Relaxed surfaces of InLuI4 (C2/m)

Miller indices refer to the conventional cell with roughly a = 14.0 Å, b = 4.3 Å, c = 8.2 Å, beta = 102.0°. A slab's termination, or an adsorbate's site, needn't be the most stable one. Unless it was free, the lattice is the bulk crystal's, which may come from another functional.

A (100) slab (8 I, 2 In and 2 Lu atoms), relaxed in r2SCAN+rVV10:
12
Lattice="4.3213 0 0 0 8.5187 0 0 0 25.5738" pbc="T T F"
I 2.161 1.333 7.706
I 0 4.944 7.661
Lu 0 2.596 9.391
In 2.161 6.853 9.501
I 2.161 3.828 11.087
I 0 0.317 11.243
I 2.161 6.549 14.331
I 0 3.038 14.487
In 0 0.013 16.073
Lu 2.161 4.27 16.183
I 2.161 1.922 17.913
I 0 5.532 17.868

A (20-1) slab (24 I, 6 In and 6 Lu atoms), relaxed in r2SCAN+rVV10 with the first 18 atoms held:
36
Lattice="8.6426 0 0 2.1606 9.6108 0 0 0 33.1226" pbc="T T F"
I 4.321 2.776 12.677
I 8.643 2.776 12.677
In 4.321 6.086 13.581
In 8.643 6.086 13.581
I 4.321 9.395 14.485
I 8.643 9.395 14.485
I 2.161 6.217 16.235
I 6.482 6.217 16.235
Lu 2.161 9.129 16.561
Lu 6.482 9.129 16.561
I 4.321 2.43 16.888
I 8.643 2.43 16.888
I 4.321 8.862 18.638
I 8.643 8.862 18.638
In 2.161 2.561 19.542
In 6.482 2.561 19.542
I 2.161 5.87 20.446
I 6.482 5.87 20.446
I 8.644 2.956 8.49
I 4.32 3.127 8.51
In 2.148 8.661 8.576
I 2.244 0.009 10.487
I 6.403 0.013 10.496
Lu 2.166 2.938 10.563
Lu 6.477 2.962 10.574
I 2.14 5.893 10.811
I 6.495 5.858 10.89
I 4.308 2.788 22.232
I 8.664 2.754 22.311
Lu 4.326 5.685 22.548
Lu 8.638 5.708 22.56
I 4.4 8.634 22.626
I 8.559 8.637 22.636
In 2.173 9.596 24.546
I 6.483 5.519 24.613
I 2.159 5.69 24.633

A (001) slab (16 I, 4 In and 4 Lu atoms), relaxed in r2SCAN+rVV10:
24
Lattice="7.2544 0 0 2.5741 8.2503 0 0 0 31.785" pbc="T T F"
In 6.954 0.092 7.881
I 5.799 2.722 9.078
I 7.067 6.846 9.082
I 2.126 3.868 10.883
I 3.438 7.977 10.911
Lu 6.951 2.388 11.759
Lu 8.216 6.461 11.764
I 4.469 0.872 12.582
I 5.722 5.002 12.578
I 0.831 2.008 14.428
I 2.107 6.128 14.434
In 5.346 0.602 15.861
In 6.568 4.734 15.924
I 3.828 3.328 17.357
I 5.127 7.458 17.351
I 6.192 0.335 19.207
I 7.446 4.464 19.203
Lu 4.963 2.949 20.026
Lu 6.273 7.126 20.021
I 2.534 1.468 20.903
I 3.796 5.609 20.874
I 6.115 2.615 22.707
I 7.422 6.741 22.703
In 4.96 5.244 23.904

A (31-1) slab (20 I, 5 In and 5 Lu atoms), relaxed in r2SCAN+rVV10 with the first 6 atoms held:
30
Lattice="9.552 0 0 4.4064 8.3998 0 0 0 28.0715" pbc="T T F"
I 2.717 2.07 13.791
In 0 0 14.036
Lu 4.776 0 14.036
I 7.079 6.251 13.951
I 6.879 2.149 14.121
I 11.241 6.329 14.281
I 6.827 2.071 7.195
I 12.562 6.011 7.412
In 9.739 3.892 7.583
I 7.048 6.133 7.964
Lu 4.887 3.935 8.129
I 2.789 1.995 8.189
I 4.993 8.188 10.773
I 9.165 4.043 10.869
In 11.857 6.08 10.919
Lu 7.144 6.215 10.914
I 5.087 4.023 11.043
I 9.298 8.301 11.031
I 4.661 0.099 17.041
I 8.871 4.377 17.029
Lu 6.814 2.184 17.158
In 2.101 2.32 17.152
I 4.793 4.357 17.203
I 8.965 0.211 17.298
Lu 9.071 4.465 19.943
I 11.169 6.405 19.882
I 6.911 2.267 20.108
In 4.219 4.508 20.489
I 1.397 2.389 20.659
I 7.131 6.329 20.877

A (100) slab (12 I, 3 In and 3 Lu atoms), relaxed in r2SCAN+rVV10 with the first 6 atoms held:
18
Lattice="4.3213 0 0 0 8.5187 0 0 0 32.2989" pbc="T T F"
I 2.161 6.568 14.345
I 0 2.997 14.48
In 0 0 16.149
Lu 2.161 4.259 16.149
I 0 5.522 17.819
I 2.161 1.951 17.954
I 2.161 1.333 7.706
I 0 4.944 7.661
Lu 0 2.596 9.391
In 2.161 6.853 9.501
I 2.161 3.828 11.087
I 0 0.317 11.243
I 0 8.202 21.056
I 2.161 4.691 21.212
In 2.161 1.666 22.798
Lu 0 5.922 22.908
I 0 3.574 24.638
I 2.161 7.185 24.593
